Relaxed crystal structures

Hf2SbN2 (I4/mmm), relaxed in PBE:
{"group": "I4/mmm", "cell": {"a": 3.73, "c": 12.78}, "sites": [["Hf", "4e", 0, 0, 0.3267], ["N", "4d", 0, 0.5, 0.25], ["Sb", "2a", 0, 0, 0]]}

Th2AsN2 (I4/mmm), relaxed in PBE:
{"group": "I4/mmm", "cell": {"a": 4.001, "c": 13.319}, "sites": [["Th", "4e", 0, 0, 0.3389], ["N", "4d", 0, 0.5, 0.25], ["As", "2a", 0, 0, 0]]}

Th2SbN2 (I4/mmm), relaxed in PBE:
{"group": "I4/mmm", "cell": {"a": 4.056, "c": 13.882}, "sites": [["Th", "4e", 0, 0, 0.3334], ["N", "4d", 0, 0.5, 0.25], ["Sb", "2a", 0, 0, 0]]}

InTh2N2 (I4/mmm), relaxed in PBE:
{"group": "I4/mmm", "cell": {"a": 4.119, "c": 13.7}, "sites": [["Th", "4e", 0, 0, 0.3321], ["N", "4d", 0, 0.5, 0.25], ["In", "2a", 0, 0, 0]]}

HgTh2N2 (I4/mmm), relaxed in PBE:
{"group": "I4/mmm", "cell": {"a": 4.162, "c": 12.658}, "sites": [["Th", "4e", 0, 0, 0.338], ["N", "4d", 0, 0.5, 0.25], ["Hg", "2a", 0, 0, 0]]}
